Relaxed structures: Ag2B2SSe3

In Ag2B2SSe3, a fraction x of the S atoms was replaced by Te. Every composition used one cell of 16 atoms with 2 of these sites, and the atoms and the lattice relaxed.

Ag2B2SSe3 (P1), relaxed in r2SCAN (VASP):
16
Lattice="-0.1027 -5.7131 -0.0422 -5.2971 2.7629 0.4538 0.1759 -2.9321 -9.5981" pbc="T T T"
Ag -1.543 -3.081 -8.711
S -3.473 -4.466 -7.827
B -4.825 -3.096 -7.541
Se -1.213 -6.761 -7.11
B -2.97 -5.765 -6.491
Se -4.246 -1.606 -6.15
Ag -0.9 -3.147 -5.339
Se -2.79 -4.8 -4.638
Ag -4.44 -2.81 -3.785
Se -0.835 -1.524 -3.195
B -2.264 -0.085 -2.812
Se -3.886 -1.077 -1.947
B -0.315 -2.884 -1.714
Se -1.754 -4.393 -1.428
Ag -3.76 -3.184 -0.227
S -0.081 -1.978 -0.033

Ag2B2SSe3 (P1), relaxed in PBEsol (VASP):
16
Lattice="-0.1128 -5.6093 -0.04 -5.301 2.7036 0.3992 0.0855 -2.8741 -9.471" pbc="T T T"
Ag -1.63 -2.998 -8.577
S -3.531 -4.393 -7.801
B -4.892 -3.047 -7.499
Se -1.254 -6.646 -6.99
B -3.029 -5.65 -6.439
Se -4.269 -1.6 -6.096
Ag -0.928 -3.15 -5.299
Se -2.868 -4.67 -4.6
Ag -4.54 -2.754 -3.752
Se -0.888 -1.512 -3.202
B -2.312 -0.082 -2.805
Se -3.927 -1.074 -1.947
B -0.353 -2.818 -1.691
Se -1.786 -4.324 -1.4
Ag -3.783 -3.149 -0.262
S -0.102 -1.904 -0.027

Ag4B4TeSSe6 (P1), relaxed in PBEsol (VASP):
16
Lattice="-0.0689 -5.603 -0.0627 -5.2418 2.7423 0.3617 -0.0265 -2.9035 -10.1048" pbc="T T T"
Ag -1.925 -2.709 -9.529
S -3.502 -4.355 -8.066
B -4.953 -3.136 -7.785
Se -1.442 -6.855 -7.505
B -3.084 -5.762 -6.828
Se -4.563 -1.553 -6.485
Ag -1.195 -2.978 -5.463
Se -2.823 -4.876 -4.95
Ag -4.186 -2.719 -4.261
Se -0.683 -1.472 -3.461
B -2.244 -0.19 -3.072
Se -3.821 -1.233 -2.212
B -0.279 -2.924 -2.059
Se -1.867 -4.243 -1.826
Ag -3.467 -2.786 -0.089
Te -0.075 -1.854 -0.026

Ag2B2TeSe3 (P1), relaxed in PBEsol (VASP):
16
Lattice="0.0655 -5.8036 0.0641 -5.4061 2.9623 0.2076 -0.1184 -2.7962 -10.0237" pbc="T T T"
Te -5.45 -1.791 -9.794
Ag -1.643 -2.61 -9.599
Te -3.46 -4.191 -8.049
B -5.21 -2.784 -7.722
Se -1.417 -6.907 -7.376
B -3.059 -5.911 -6.606
Se -4.734 -1.358 -6.307
Ag -1.223 -2.765 -5.458
Se -2.599 -4.938 -4.816
Ag -4.204 -2.975 -4.36
Se -0.819 -1.433 -3.301
B -2.411 -0.067 -3.036
Se -4.109 -1.106 -2.443
B -0.367 -3.001 -1.991
Se -1.948 -4.303 -1.647
Ag -3.739 -2.619 -0.379
